Relaxed point defects in Na8Bi7SbO24 (R3)

Each is one defect in a periodic cell, named by the atoms that it adds and removes. Nearby atoms may have rearranged, and its site needn't be the most stable one. Unless it was free, the lattice is the bulk crystal's, which may come from another functional.

One Bi vacancy (Bi20Na24O72Sb3, charge -3), loosely relaxed in r2SCAN:
119
Lattice="8.3273 4.8078 0 8.3273 -4.8078 0 0 3.2052 -21.2084" pbc="T T T"
Na 8.265 1.459 -20.554
Na 14.039 1.619 -20.564
Na 2.666 1.75 -20.554
O 9.704 0.04 -19.703
O 6.163 1.469 -19.712
O 3.758 3.552 -19.725
O 14.521 3.56 -19.681
O 6.742 4.598 -19.719
O 9.065 6.016 -19.674
O 11.898 1.505 -19.647
O 9.226 3.371 -19.641
O 12.164 4.763 -19.633
Bi 5.554 3.205 -18.705
Bi 11.095 3.208 -18.666
Sb 5.535 0.015 -18.381
Sb 11.118 -0.001 -18.392
Sb 8.315 4.795 -18.384
O 4.824 1.644 -17.417
O 7.266 3.363 -17.416
O 4.554 4.617 -17.422
O 10.573 1.615 -17.333
O 12.729 3.548 -17.323
O 9.985 4.449 -17.322
O 7.041 -0.108 -17.22
O 1.932 3.557 -17.234
O 7.659 6.161 -17.225
Na 8.403 1.545 -16.552
Na 2.689 1.558 -16.549
Na 13.885 1.705 -16.544
Na 8.33 -1.604 -16.1
Na 5.557 3.207 -15.622
Na 11.105 3.202 -15.574
O 3.736 0.222 -14.464
O 9.273 0.233 -14.472
O 12.206 1.467 -14.458
O 9.057 3.12 -14.457
O 14.607 3.1 -14.465
O 9.446 6.284 -14.467
O 6.645 1.497 -14.438
O 3.534 3.114 -14.437
O 6.493 5.01 -14.444
Bi 5.567 -0.009 -13.472
Bi 11.098 -0.007 -13.469
Bi 8.333 4.818 -13.47
Bi 2.789 1.6 -13.135
Bi 8.33 1.609 -13.134
Bi 13.879 1.595 -13.133
O 10.428 -1.518 -12.069
O 7.21 0.17 -12.068
O 12.748 0.175 -12.064
O 4.583 1.322 -12.063
O 10.132 1.334 -12.066
O 15.685 1.336 -12.063
O 7.663 3.3 -12.067
O 13.205 3.291 -12.072
O 9.984 4.98 -12.069
Na 8.334 -1.606 -11.098
Na 5.558 3.201 -11.104
Na 11.109 3.201 -11.09
Na 5.559 0 -10.255
Na 11.111 0 -10.254
Na 8.335 4.808 -10.254
O 6.667 -1.751 -9.16
O 3.486 -0.093 -9.155
O 9.038 -0.092 -9.156
O 0.959 1.846 -9.164
O 6.512 1.846 -9.165
O 12.062 1.846 -9.162
O 3.891 3.056 -9.16
O 9.444 3.057 -9.159
O 6.261 4.715 -9.157
Bi 2.776 1.6 -8.13
Bi 8.328 1.602 -8.131
Bi 13.879 1.601 -8.131
Bi 8.327 -1.603 -7.799
Bi 5.552 3.204 -7.8
Bi 11.103 3.205 -7.797
O 7.211 -3.054 -6.759
O 10.139 -1.855 -6.755
O 2.072 0.091 -6.761
O 7.624 0.091 -6.764
O 13.178 0.09 -6.763
O 4.433 1.756 -6.759
O 9.984 1.757 -6.757
O 7.365 2.955 -6.755
O 12.917 2.953 -6.755
Na 5.546 -0.001 -5.705
Na 11.098 -0.001 -5.706
Na 8.323 4.807 -5.683
Na 2.768 1.602 -4.862
Na 8.324 1.604 -4.862
Na 13.874 1.6 -4.863
O 6.526 -1.344 -3.864
O 12.082 -1.341 -3.867
O 3.891 -0.171 -3.861
O 9.439 -0.176 -3.862
O 6.233 1.519 -3.86
O 11.781 1.524 -3.861
O 9.01 -3.297 -3.833
O 15 -0.163 -3.84
O 9.292 3.468 -3.84
Bi 8.322 -1.605 -2.78
Bi 5.552 3.205 -2.784
Bi 11.097 3.207 -2.781
Bi 5.55 0 -2.484
Bi 11.099 0.002 -2.487
Bi 8.323 4.808 -2.443
O 7.586 -3.115 -1.451
O 4.442 -1.451 -1.46
O 9.999 -1.458 -1.462
O 7.36 -0.235 -1.454
O 12.913 -0.231 -1.46
O 4.84 1.687 -1.465
O 10.385 1.685 -1.462
O 7.225 3.326 -1.451
O 1.827 -0.218 -1.446
Na 8.345 1.545 -0.272
Na 2.816 1.647 -0.29
Na 13.807 1.616 -0.274

One Bi vacancy (Bi20Na24O72Sb3, charge -1, atomic moments summing to 1.6 μB), loosely relaxed in r2SCAN:
119
Lattice="8.3273 4.8078 0 8.3273 -4.8078 0 0 3.2052 -21.2084" pbc="T T T"
Na 2.788 1.584 -20.752
Na 13.893 1.59 -20.751
Na 8.344 1.591 -20.745
O 3.725 3.483 -19.753
O 9.517 -0.168 -19.745
O 6.24 1.437 -19.735
O 11.796 1.443 -19.739
O 9.281 3.49 -19.737
O 14.824 3.479 -19.726
O 6.749 4.649 -19.744
O 12.294 4.643 -19.718
O 9.018 6.248 -19.73
Bi 8.349 -1.622 -18.711
Bi 5.573 3.194 -18.732
Bi 11.119 3.179 -18.707
Sb 5.576 -0.019 -18.468
Sb 11.12 -0.019 -18.486
Sb 8.344 4.791 -18.474
O 10.479 1.56 -17.453
O 1.745 3.436 -17.466
O 7.288 3.443 -17.46
O 4.487 4.541 -17.463
O 7.268 -0.26 -17.437
O 4.946 1.574 -17.449
O 12.834 3.465 -17.425
O 10.031 4.537 -17.437
O 7.72 6.375 -17.433
Na 2.85 1.507 -16.515
Na 13.894 1.601 -16.358
Na 8.314 1.613 -16.35
Na 5.416 3.06 -15.495
Na 8.309 -1.417 -15.424
Na 11.255 3.191 -15.432
O 3.118 3.295 -14.774
O 1.948 2.417 -14.638
O 9.233 2.79 -14.574
O 6.002 4.994 -14.586
O 3.703 0.323 -14.459
O 6.629 1.458 -14.49
O 14.567 3.104 -14.511
O 9.246 0.429 -14.398
O 12.293 1.404 -14.437
Bi 5.562 -0.014 -13.451
Bi 11.046 0.113 -13.326
Bi 14.045 1.578 -13.005
Bi 8.209 1.816 -12.979
Bi 2.64 1.344 -12.858
O 7.183 0.169 -12.093
O 4.564 1.353 -12.073
O 13.141 3.301 -12.128
O 10.517 -1.554 -12.043
O 12.709 0.246 -11.982
O 15.762 1.539 -12.024
O 7.397 3.299 -11.967
O 9.987 4.7 -11.972
O 10.03 1.323 -11.926
Na 8.363 -1.488 -11.07
Na 11.164 3.08 -10.999
Na 5.406 3.206 -11.043
Na 8.251 4.819 -10.53
Na 5.557 -0.005 -10.254
Na 11.106 0.004 -10.15
O 6.639 -1.729 -9.097
O 3.505 -0.094 -9.088
O 9.027 -0.088 -9.119
O 0.956 1.844 -9.14
O 6.482 1.814 -9.093
O 12.057 1.839 -9.109
O 3.871 3.051 -9.113
O 9.429 3.068 -9.111
O 6.245 4.714 -9.118
Bi 2.758 1.592 -8.096
Bi 8.317 1.607 -8.105
Bi 13.878 1.596 -8.096
Bi 8.321 -1.605 -7.781
Bi 5.542 3.202 -7.769
Bi 11.091 3.2 -7.761
O 7.203 -3.041 -6.719
O 10.118 -1.869 -6.717
O 2.081 0.084 -6.711
O 7.649 0.085 -6.724
O 13.184 0.084 -6.718
O 4.41 1.777 -6.712
O 9.972 1.761 -6.716
O 7.344 2.939 -6.711
O 12.894 2.928 -6.707
Na 5.546 -0.003 -5.759
Na 11.091 -0.009 -5.736
Na 8.314 4.802 -5.744
Na 2.776 1.594 -4.898
Na 8.328 1.59 -4.903
Na 13.879 1.595 -4.898
O 9.035 -3.302 -3.822
O 6.519 -1.366 -3.832
O 12.067 -1.367 -3.827
O 3.891 -0.161 -3.829
O 9.442 -0.16 -3.822
O 14.993 -0.159 -3.825
O 6.258 1.505 -3.827
O 11.809 1.503 -3.822
O 9.292 3.44 -3.831
Bi 8.329 -1.613 -2.794
Bi 5.555 3.195 -2.797
Bi 11.106 3.194 -2.797
Bi 5.555 -0.01 -2.477
Bi 11.105 -0.01 -2.469
Bi 8.331 4.797 -2.474
O 7.641 -3.13 -1.431
O 4.437 -1.451 -1.432
O 9.986 -1.451 -1.426
O 1.808 -0.27 -1.426
O 7.357 -0.269 -1.423
O 12.912 -0.27 -1.423
O 4.867 1.679 -1.433
O 10.419 1.681 -1.429
O 7.212 3.357 -1.43
Na 2.78 1.586 -0.422
Na 8.332 1.589 -0.417
Na 13.883 1.588 -0.415

One Sb vacancy (Bi21Na24O72Sb2, charge -3, atomic moments summing to 1.6 μB), loosely relaxed in r2SCAN:
119
Lattice="8.3273 4.8078 0 8.3273 -4.8078 0 0 3.2052 -21.2084" pbc="T T T"
Na 8.318 4.811 -21.204
Na 13.946 1.606 -20.691
Na 8.293 1.657 -20.691
Na 11.064 6.345 -20.693
O 9.52 3.36 -19.964
O 6.464 4.5 -19.987
O 8.993 6.558 -19.961
O 6.215 1.421 -19.74
O 14.785 3.524 -19.742
O 12.312 4.671 -19.731
O 9.494 0.023 -19.629
O 11.938 1.374 -19.628
O 3.564 3.396 -19.633
Bi 8.352 -1.592 -18.796
Bi 5.537 3.22 -18.803
Bi 11.109 3.172 -18.808
Sb 5.554 -0.002 -18.478
Sb 11.109 -0.008 -18.403
O 7.235 -0.276 -17.427
O 4.948 1.589 -17.43
O 10.574 1.602 -17.364
O 1.66 3.534 -17.362
O 12.802 3.488 -17.422
O 4.446 4.472 -17.367
O 7.035 3.098 -17.253
O 10.402 4.525 -17.262
O 7.518 6.765 -17.249
Na 8.456 1.513 -16.485
Na 13.751 1.544 -16.489
Na 2.783 1.732 -16.503
Na 8.346 -1.532 -15.542
Na 5.484 3.18 -15.549
Na 11.154 3.159 -15.54
O 6.495 5.033 -14.453
O 3.736 0.238 -14.45
O 9.293 0.247 -14.441
O 12.219 1.45 -14.437
O 6.662 1.457 -14.444
O 3.484 3.122 -14.433
O 9.06 3.109 -14.444
O 14.591 3.12 -14.44
O 9.434 6.288 -14.448
Bi 8.328 4.809 -13.452
Bi 5.553 0.002 -13.422
Bi 11.106 0 -13.403
Bi 2.773 1.6 -13.102
Bi 8.324 1.61 -13.098
Bi 13.891 1.603 -13.1
O 15.699 1.348 -12.056
O 7.634 3.305 -12.062
O 9.98 4.963 -12.063
O 10.414 -1.518 -12.04
O 7.211 0.167 -12.043
O 12.768 0.166 -12.039
O 4.579 1.347 -12.044
O 10.132 1.351 -12.035
O 13.191 3.292 -12.048
Na 8.329 -1.599 -11.021
Na 5.558 3.204 -11.022
Na 11.11 3.212 -11.022
Na 5.558 0 -10.195
Na 11.111 -0.001 -10.19
Na 8.332 4.811 -10.203
O 6.672 -1.754 -9.152
O 0.961 1.851 -9.154
O 6.514 1.853 -9.157
O 12.062 1.853 -9.156
O 3.896 3.054 -9.15
O 9.445 3.057 -9.151
O 6.255 4.714 -9.152
O 3.479 -0.092 -9.15
O 9.032 -0.093 -9.148
Bi 2.776 1.603 -8.115
Bi 8.329 1.603 -8.117
Bi 13.879 1.602 -8.12
Bi 8.328 -1.602 -7.775
Bi 5.553 3.206 -7.777
Bi 11.104 3.208 -7.776
O 13.174 0.095 -6.75
O 7.209 -3.058 -6.747
O 10.146 -1.848 -6.74
O 2.071 0.095 -6.746
O 7.622 0.094 -6.749
O 4.435 1.752 -6.744
O 9.987 1.751 -6.746
O 7.37 2.958 -6.742
O 12.922 2.959 -6.744
Na 5.55 -0.001 -5.687
Na 11.104 0.001 -5.686
Na 8.323 4.806 -5.687
Na 8.328 1.606 -4.855
Na 13.877 1.607 -4.863
Na 2.772 1.611 -4.848
O 8.991 -3.304 -3.86
O 6.515 -1.347 -3.854
O 12.068 -1.321 -3.862
O 3.912 -0.173 -3.862
O 9.443 -0.167 -3.857
O 14.992 -0.16 -3.851
O 6.237 1.518 -3.854
O 9.295 3.463 -3.861
O 11.793 1.515 -3.846
Bi 8.324 -1.611 -2.804
Bi 5.538 3.209 -2.804
Bi 11.107 3.213 -2.806
Bi 5.562 0.011 -2.464
Bi 11.083 0.01 -2.462
Bi 8.323 4.791 -2.467
O 7.614 -3.129 -1.454
O 10.01 -1.504 -1.493
O 4.445 -1.449 -1.451
O 1.839 -0.196 -1.491
O 7.385 -0.242 -1.454
O 4.787 1.696 -1.498
O 10.38 1.713 -1.461
O 7.201 3.335 -1.459
O 12.904 -0.236 -1.444
Na 13.871 1.602 -0.362
Na 2.772 1.597 -0.285

One Sb vacancy (Bi21Na24O72Sb2, charge -1), loosely relaxed in r2SCAN:
119
Lattice="8.3273 4.8078 0 8.3273 -4.8078 0 0 3.2052 -21.2084" pbc="T T T"
Na 2.787 1.544 -20.726
Na 8.288 1.618 -20.715
Na 13.906 1.65 -20.725
O 9.497 3.398 -20.008
O 6.503 4.525 -20.003
O 8.985 6.501 -19.977
O 9.494 -0.09 -19.691
O 6.216 1.444 -19.714
O 11.836 1.428 -19.689
O 3.641 3.446 -19.686
O 14.809 3.524 -19.731
O 12.314 4.651 -19.729
Bi 8.345 -1.627 -18.742
Bi 5.551 3.233 -18.75
Bi 11.081 3.203 -18.748
Sb 5.557 -0.006 -18.489
Sb 11.094 0 -18.433
O 7.238 -0.219 -17.424
O 4.88 1.567 -17.428
O 10.467 1.586 -17.428
O 12.859 3.426 -17.443
O 1.713 3.491 -17.405
O 4.443 4.556 -17.416
O 6.981 3.202 -17.265
O 10.414 4.481 -17.268
O 7.609 6.749 -17.265
Na 8.375 1.636 -16.452
Na 13.888 1.524 -16.439
Na 2.715 1.66 -16.426
Na 8.339 -1.548 -15.518
Na 5.506 3.194 -15.51
Na 11.147 3.172 -15.52
O 3.742 0.245 -14.435
O 9.3 0.257 -14.442
O 12.224 1.444 -14.439
O 6.662 1.454 -14.434
O 3.473 3.118 -14.432
O 9.05 3.115 -14.441
O 14.588 3.123 -14.428
O 6.503 5.044 -14.446
O 9.437 6.283 -14.435
Bi 5.554 0.002 -13.407
Bi 11.107 0.001 -13.407
Bi 8.329 4.809 -13.439
Bi 2.777 1.601 -13.089
Bi 8.328 1.61 -13.096
Bi 13.886 1.604 -13.093
O 7.64 3.301 -12.057
O 9.98 4.969 -12.051
O 10.42 -1.515 -12.039
O 7.214 0.171 -12.037
O 12.763 0.171 -12.036
O 4.58 1.346 -12.03
O 10.131 1.346 -12.036
O 15.692 1.343 -12.048
O 13.194 3.29 -12.039
Na 8.331 -1.603 -11.041
Na 5.558 3.207 -11.041
Na 11.105 3.206 -11.041
Na 5.558 0 -10.194
Na 11.109 -0.001 -10.193
Na 8.332 4.809 -10.205
O 6.668 -1.76 -9.142
O 3.475 -0.088 -9.139
O 9.028 -0.089 -9.137
O 0.967 1.853 -9.145
O 6.518 1.854 -9.146
O 12.068 1.853 -9.146
O 3.892 3.048 -9.141
O 9.443 3.049 -9.141
O 6.252 4.719 -9.139
Bi 2.776 1.601 -8.104
Bi 8.328 1.601 -8.105
Bi 13.878 1.601 -8.106
Bi 8.327 -1.603 -7.78
Bi 5.551 3.205 -7.78
Bi 11.103 3.206 -7.781
O 7.211 -3.051 -6.746
O 10.137 -1.854 -6.741
O 2.076 0.088 -6.748
O 7.627 0.088 -6.748
O 13.178 0.088 -6.749
O 4.437 1.757 -6.745
O 9.988 1.757 -6.746
O 7.361 2.953 -6.741
O 12.913 2.954 -6.742
Na 5.548 -0.001 -5.684
Na 11.099 -0.001 -5.683
Na 8.323 4.806 -5.685
Na 2.774 1.602 -4.841
Na 8.326 1.602 -4.842
Na 13.877 1.601 -4.848
O 6.519 -1.346 -3.851
O 12.069 -1.334 -3.853
O 3.904 -0.168 -3.852
O 9.444 -0.168 -3.851
O 9.299 3.465 -3.856
O 9.007 -3.303 -3.85
O 14.995 -0.165 -3.848
O 6.237 1.514 -3.847
O 11.792 1.512 -3.845
Bi 8.325 -1.613 -2.803
Bi 5.542 3.206 -2.803
Bi 11.107 3.207 -2.804
Bi 5.557 0.003 -2.467
Bi 11.092 0.004 -2.466
Bi 8.324 4.797 -2.468
O 9.997 -1.476 -1.467
O 1.823 -0.231 -1.462
O 4.82 1.691 -1.469
O 10.39 1.703 -1.458
O 7.204 3.344 -1.454
O 7.622 -3.126 -1.45
O 4.44 -1.449 -1.447
O 7.374 -0.251 -1.448
O 12.907 -0.245 -1.441
Na 2.767 1.595 -0.358
Na 13.879 1.603 -0.392
Na 8.317 1.601 -0.17

One Sb vacancy (Bi21Na24O72Sb2, charge -2, atomic moments summing to 0.8 μB), loosely relaxed in r2SCAN:
119
Lattice="8.3273 4.8078 0 8.3273 -4.8078 0 0 3.2052 -21.2084" pbc="T T T"
Na 8.314 4.798 -21.203
Na 2.755 1.542 -20.681
Na 8.283 1.633 -20.687
Na 13.935 1.613 -20.677
O 9.531 3.333 -20.018
O 9.001 6.529 -19.953
O 6.483 4.527 -19.918
O 14.794 3.533 -19.754
O 12.32 4.647 -19.752
O 6.206 1.427 -19.739
O 9.49 0.006 -19.638
O 11.925 1.374 -19.626
O 3.563 3.411 -19.641
Bi 8.352 -1.615 -18.813
Bi 5.524 3.219 -18.803
Bi 11.089 3.173 -18.821
Sb 5.549 -0.006 -18.483
Sb 11.094 -0.007 -18.402
O 7.227 -0.283 -17.432
O 4.949 1.59 -17.427
O 10.538 1.604 -17.375
O 1.655 3.517 -17.37
O 12.795 3.488 -17.43
O 4.421 4.46 -17.353
O 7.043 3.146 -17.251
O 10.5 4.538 -17.26
O 7.455 6.837 -17.237
Na 8.419 1.512 -16.532
Na 13.718 1.549 -16.508
Na 2.824 1.75 -16.505
Na 8.343 -1.536 -15.559
Na 5.501 3.195 -15.55
Na 11.15 3.167 -15.564
O 3.742 0.237 -14.433
O 9.298 0.244 -14.435
O 6.66 1.465 -14.432
O 12.22 1.458 -14.43
O 3.485 3.121 -14.427
O 9.061 3.119 -14.441
O 14.6 3.127 -14.422
O 6.501 5.036 -14.438
O 9.436 6.287 -14.439
Bi 5.557 0.006 -13.412
Bi 11.11 0.004 -13.409
Bi 8.332 4.811 -13.444
Bi 2.776 1.599 -13.101
Bi 8.332 1.613 -13.108
Bi 13.892 1.608 -13.099
O 7.651 3.302 -12.054
O 10.424 -1.515 -12.04
O 7.217 0.18 -12.038
O 12.766 0.174 -12.036
O 4.578 1.348 -12.031
O 10.133 1.347 -12.036
O 15.694 1.341 -12.043
O 13.203 3.292 -12.033
O 9.981 4.975 -12.049
Na 5.565 3.207 -11.05
Na 8.333 -1.601 -11.05
Na 11.11 3.208 -11.049
Na 5.558 0.002 -10.202
Na 11.11 0.001 -10.201
Na 8.333 4.812 -10.209
O 0.968 1.856 -9.15
O 6.519 1.856 -9.153
O 12.069 1.855 -9.152
O 6.671 -1.758 -9.149
O 3.474 -0.088 -9.143
O 9.028 -0.089 -9.143
O 3.893 3.049 -9.146
O 9.445 3.051 -9.147
O 6.25 4.719 -9.146
Bi 2.776 1.603 -8.107
Bi 8.328 1.603 -8.111
Bi 13.88 1.603 -8.113
Bi 8.328 -1.601 -7.781
Bi 5.552 3.206 -7.783
Bi 11.104 3.206 -7.782
O 7.214 -3.056 -6.756
O 2.071 0.09 -6.755
O 7.621 0.091 -6.758
O 13.175 0.091 -6.759
O 4.439 1.755 -6.752
O 9.99 1.753 -6.755
O 7.366 2.96 -6.751
O 12.919 2.96 -6.752
O 10.141 -1.848 -6.748
Na 5.545 -0.001 -5.662
Na 11.099 0.001 -5.659
Na 8.32 4.806 -5.661
Na 2.767 1.602 -4.801
Na 8.319 1.603 -4.816
Na 13.88 1.601 -4.827
O 8.981 -3.307 -3.871
O 6.522 -1.341 -3.865
O 12.074 -1.323 -3.864
O 3.911 -0.183 -3.868
O 9.444 -0.174 -3.863
O 14.995 -0.175 -3.856
O 6.224 1.516 -3.859
O 11.785 1.511 -3.854
O 9.3 3.466 -3.867
Bi 8.324 -1.616 -2.806
Bi 5.538 3.206 -2.796
Bi 11.107 3.207 -2.803
Bi 5.561 0.003 -2.465
Bi 11.085 0.005 -2.46
Bi 8.322 4.791 -2.465
O 7.611 -3.129 -1.461
O 4.447 -1.458 -1.459
O 10.015 -1.517 -1.508
O 1.84 -0.197 -1.497
O 7.383 -0.244 -1.461
O 4.796 1.687 -1.491
O 10.377 1.707 -1.468
O 7.206 3.331 -1.462
O 12.904 -0.24 -1.445
Na 13.873 1.599 -0.358
Na 2.769 1.601 -0.28

One interstitial O atom (Bi21Na24O73Sb3, charge -2), loosely relaxed in r2SCAN:
121
Lattice="8.3273 4.8078 0 8.3273 -4.8078 0 0 3.2052 -21.2084" pbc="T T T"
O 5.535 3.291 -21.15
Na 2.806 1.553 -20.792
Na 13.812 1.58 -20.806
Na 8.342 1.654 -20.791
O 11.733 1.438 -19.685
O 9.26 3.541 -19.687
O 12.304 4.625 -19.691
O 9.419 -0.074 -19.579
O 6.407 1.292 -19.603
O 3.454 3.4 -19.584
O 14.781 3.394 -19.589
O 6.766 4.932 -19.562
O 9.107 6.289 -19.571
Bi 5.55 3.207 -19.045
Bi 11.1 3.199 -18.693
Bi 8.325 -1.607 -18.619
Sb 5.561 -0.007 -18.384
Sb 11.088 -0.013 -18.377
Sb 8.326 4.816 -18.366
O 4.889 1.639 -17.513
O 7.238 3.407 -17.503
O 4.524 4.55 -17.507
O 12.783 3.481 -17.354
O 7.196 -0.332 -17.274
O 10.507 1.608 -17.349
O 1.665 3.544 -17.266
O 10.024 4.509 -17.343
O 7.795 6.398 -17.26
Na 2.782 1.624 -16.514
Na 8.311 1.588 -16.514
Na 13.904 1.583 -16.518
Na 5.56 3.199 -15.762
Na 11.114 3.206 -15.554
Na 8.333 -1.601 -15.513
O 3.745 0.244 -14.479
O 9.29 0.244 -14.471
O 6.661 1.468 -14.475
O 12.219 1.454 -14.476
O 3.505 3.118 -14.471
O 9.042 3.119 -14.473
O 14.591 3.114 -14.464
O 6.511 5.036 -14.479
O 9.447 6.266 -14.466
Bi 5.56 0.004 -13.452
Bi 11.11 -0.004 -13.454
Bi 8.329 4.808 -13.454
Bi 2.786 1.605 -13.132
Bi 8.33 1.607 -13.133
Bi 13.884 1.598 -13.133
O 10.419 -1.515 -12.08
O 7.215 0.166 -12.077
O 12.761 0.168 -12.072
O 4.585 1.341 -12.069
O 10.139 1.347 -12.077
O 15.688 1.345 -12.075
O 7.648 3.295 -12.076
O 13.193 3.292 -12.084
O 9.99 4.972 -12.08
Na 5.558 3.205 -11.053
Na 8.333 -1.605 -11.048
Na 11.108 3.206 -11.049
Na 5.556 0 -10.201
Na 11.108 0.003 -10.204
Na 8.333 4.808 -10.204
O 6.673 -1.769 -9.164
O 3.465 -0.088 -9.159
O 9.02 -0.085 -9.152
O 0.969 1.855 -9.159
O 6.521 1.862 -9.166
O 12.074 1.858 -9.16
O 3.891 3.042 -9.158
O 9.443 3.045 -9.154
O 6.248 4.722 -9.151
Bi 2.777 1.598 -8.105
Bi 8.321 1.603 -8.105
Bi 13.88 1.606 -8.105
Bi 8.325 -1.6 -7.788
Bi 5.547 3.203 -7.789
Bi 11.106 3.207 -7.787
O 7.213 -3.048 -6.753
O 10.139 -1.85 -6.762
O 2.072 0.086 -6.756
O 7.606 0.085 -6.764
O 13.171 0.091 -6.771
O 4.446 1.743 -6.758
O 9.985 1.755 -6.766
O 12.92 2.973 -6.754
O 7.356 2.958 -6.75
Na 11.094 0.003 -5.717
Na 8.321 4.809 -5.668
Na 5.547 0.003 -5.474
Na 2.784 1.608 -4.781
Na 8.322 1.589 -4.787
Na 13.862 1.618 -4.784
O 12.11 -1.284 -3.979
O 9.468 -0.225 -3.967
O 11.72 1.523 -3.965
O 8.993 -3.308 -3.876
O 15.02 -0.165 -3.884
O 9.29 3.488 -3.884
O 6.432 -1.347 -3.694
O 3.927 -0.089 -3.698
O 6.291 1.44 -3.694
Bi 5.543 3.199 -2.865
Bi 11.109 3.202 -2.851
Bi 8.32 -1.593 -2.849
Bi 11.097 -0.001 -2.562
Bi 8.327 4.807 -2.472
Bi 5.542 0.008 -2.094
O 12.924 -0.167 -1.55
O 10.322 1.662 -1.551
O 4.39 -1.679 -1.514
O 10.049 -1.501 -1.545
O 7.576 -0.181 -1.501
O 4.65 1.859 -1.545
O 7.67 -3.113 -1.438
O 1.79 -0.296 -1.429
O 7.177 3.395 -1.443
Na 2.725 1.552 -0.344
Na 13.936 1.573 -0.349
Na 8.3 1.665 -0.34

One interstitial Bi atom (Bi22Na24O72Sb3, charge +3), relaxed in r2SCAN:
121
Lattice="8.3273 4.8078 0 8.3273 -4.8078 0 0 3.2052 -21.2084" pbc="T T T"
Na 2.761 1.597 -20.781
Na 8.308 1.595 -20.747
Na 13.856 1.601 -20.745
O 9.482 -0.14 -19.71
O 6.223 1.438 -19.711
O 11.772 1.43 -19.711
O 3.657 3.454 -19.688
O 9.227 3.484 -19.722
O 14.774 3.491 -19.724
O 6.714 4.668 -19.719
O 12.242 4.695 -19.683
O 9.031 6.247 -19.684
Bi 8.303 -1.61 -18.748
Bi 5.542 3.196 -18.749
Bi 11.086 3.184 -18.749
Sb 5.539 -0.013 -18.454
Sb 11.082 -0.008 -18.45
Sb 8.306 4.791 -18.457
O 7.216 -0.293 -17.409
O 4.962 1.588 -17.408
O 10.48 1.583 -17.412
O 1.656 3.5 -17.405
O 7.231 3.475 -17.414
O 12.788 3.461 -17.426
O 4.449 4.525 -17.422
O 9.98 4.483 -17.407
O 7.69 6.391 -17.428
Na 2.759 1.588 -17.035
Na 8.312 1.587 -16.576
Na 13.861 1.586 -16.552
Na 8.282 -1.59 -15.667
Na 11.065 3.135 -15.667
Na 5.586 3.188 -15.668
O 3.851 0.137 -14.699
O 3.456 3.239 -14.702
O 9.296 6.153 -14.696
O 9.25 0.194 -14.446
O 6.635 1.466 -14.437
O 12.186 1.504 -14.412
O 9.049 3.088 -14.436
O 14.645 3.065 -14.402
O 6.437 4.97 -14.407
Bi 2.761 1.576 -13.713
Bi 5.571 -0.043 -13.467
Bi 11.088 0.011 -13.471
Bi 8.277 4.762 -13.463
Bi 8.312 1.578 -13.12
Bi 13.862 1.577 -13.093
O 10.401 -1.725 -12.265
O 4.411 1.417 -12.257
O 10.122 5.049 -12.247
O 12.708 0.115 -12.058
O 15.701 1.3 -12.051
O 13.172 3.309 -12.062
O 7.106 0.25 -12.01
O 10.068 1.19 -12.011
O 7.771 3.285 -12.006
Na 8.2 -1.51 -11.158
Na 11.05 3.017 -11.153
Na 5.707 3.241 -11.141
Bi 2.773 1.59 -10.638
Na 5.669 -0.12 -10.077
Na 11.155 0.152 -10.081
Na 8.18 4.754 -10.083
O 6.762 -1.877 -9.217
O 9.031 -0.129 -9.16
O 6.496 1.87 -9.17
O 12.127 1.98 -9.216
O 9.484 3.062 -9.165
O 6.11 4.698 -9.218
O 3.466 0.086 -8.984
O 1.125 1.769 -8.99
O 3.756 2.938 -8.997
Bi 8.335 1.599 -8.13
Bi 13.885 1.599 -8.11
Bi 8.301 -1.588 -7.762
Bi 5.588 3.221 -7.766
Bi 11.111 3.171 -7.762
Bi 2.782 1.6 -7.556
O 7.234 -3.094 -6.789
O 7.559 0.109 -6.816
O 13.145 0.09 -6.794
O 10.01 1.686 -6.809
O 7.423 3.007 -6.81
O 12.948 2.988 -6.786
O 10.022 -1.787 -6.532
O 2.093 -0.051 -6.535
O 4.556 1.838 -6.533
Na 11.12 0.044 -5.553
Na 5.581 -0.031 -5.549
Na 8.285 4.798 -5.548
Na 8.322 1.604 -4.73
Na 13.88 1.603 -4.713
Na 2.773 1.611 -4.344
O 8.96 -3.295 -3.807
O 6.529 -1.333 -3.807
O 12.095 -1.293 -3.811
O 3.921 -0.204 -3.815
O 9.447 -0.165 -3.798
O 14.996 -0.178 -3.802
O 6.233 1.515 -3.787
O 11.777 1.52 -3.806
O 9.289 3.471 -3.8
Bi 11.094 3.201 -2.759
Bi 8.32 -1.597 -2.748
Bi 5.551 3.206 -2.742
Bi 5.549 -0.004 -2.413
Bi 11.098 0.01 -2.415
Bi 8.313 4.81 -2.412
O 7.623 -3.112 -1.395
O 9.995 -1.465 -1.415
O 4.423 -1.446 -1.398
O 7.354 -0.256 -1.383
O 12.905 -0.251 -1.385
O 1.815 -0.23 -1.415
O 4.821 1.688 -1.413
O 10.399 1.698 -1.398
O 7.202 3.365 -1.382
Na 2.759 1.596 -0.37
Na 8.319 1.597 -0.395
Na 13.867 1.606 -0.395
